Relaxed point defects in La3N4H3 (I4mm)

Each is one defect in a periodic cell, named by the atoms that it adds and removes. Nearby atoms may have rearranged, and its site needn't be the most stable one. Unless it was free, the lattice is the bulk crystal's, which may come from another functional.

One interstitial He atom (H24HeLa24N32), relaxed in r2SCAN with the lattice free:
81
Lattice="7.3744 7.402 -0.0032 7.3744 -7.402 -0.0032 -22.1187 0 -10.8259" pbc="T T T"
N -12.956 -5.634 -10.803
N -12.956 -1.768 -10.803
N -12.951 1.777 -10.801
N -12.951 5.625 -10.801
N -16.487 -1.76 -10.616
N -9.107 -1.756 -10.606
H -15.735 -1.048 -10.619
H -8.358 -1.042 -10.62
H -15.732 1.042 -10.616
H -8.36 1.048 -10.622
N -16.482 1.756 -10.603
N -9.112 1.76 -10.62
He -11.051 -3.701 -10.449
La -12.889 -1.86 -8.358
La -5.514 -1.86 -8.363
La -12.888 1.86 -8.36
La -5.514 1.86 -8.361
La -9.199 -5.567 -8.055
La -9.199 -1.835 -8.055
La -9.201 1.837 -8.067
La -9.201 5.565 -8.067
N -7.325 -3.701 -8.03
N -11.053 -0.001 -8.026
N -3.678 0.001 -8.029
N -11.068 3.701 -7.965
N -7.323 3.701 -8.037
N -11.074 -3.701 -7.897
N -14.657 -0.004 -7.874
N -7.283 0.004 -7.877
H -3.769 -3.701 -6.938
H -3.773 3.701 -6.872
H -7.306 0.004 -6.84
H 0.069 -0.004 -6.844
La -7.209 -3.701 -5.537
La -11.271 -0.002 -5.538
La -3.897 0.002 -5.541
La -7.207 3.701 -5.544
N -1.89 -5.476 -5.4
H -2.612 -4.735 -5.44
H -2.612 -2.667 -5.44
N -1.89 -1.926 -5.4
N -1.888 1.921 -5.385
H -2.609 2.663 -5.44
H -2.609 4.739 -5.44
N -1.888 5.481 -5.385
H -4.678 -4.749 -5.199
H -4.678 -2.653 -5.199
N -5.428 -1.94 -5.208
N 1.943 -1.939 -5.195
N -5.432 1.939 -5.192
N 1.946 1.94 -5.211
H -4.68 2.651 -5.202
H -4.68 4.751 -5.202
La -1.825 -1.838 -2.965
La 5.549 1.838 -2.968
La 5.544 -1.84 -2.95
La -1.83 1.84 -2.946
La 1.857 1.861 -2.661
La 1.857 5.541 -2.661
La 1.859 -5.537 -2.649
N 0.004 -3.701 -2.61
La 1.859 -1.865 -2.649
N -3.637 -0.002 -2.618
N -0.007 -0.001 -2.557
N 3.738 0.002 -2.621
N 7.368 0.001 -2.56
N 0.009 3.701 -2.614
N 3.773 -3.701 -2.47
N 3.767 3.701 -2.549
H -0.083 -0.001 -1.526
H 7.292 0.001 -1.529
H 3.763 3.701 -1.517
H 3.752 -3.701 -1.433
La 7.166 -3.701 -0.128
La 3.851 0 -0.126
La 11.225 0 -0.13
La 7.17 3.701 -0.124
H 1.073 -1.035 -0.019
H 8.442 -1.028 -0.032
H 1.067 1.028 -0.029
H 8.447 1.035 -0.022
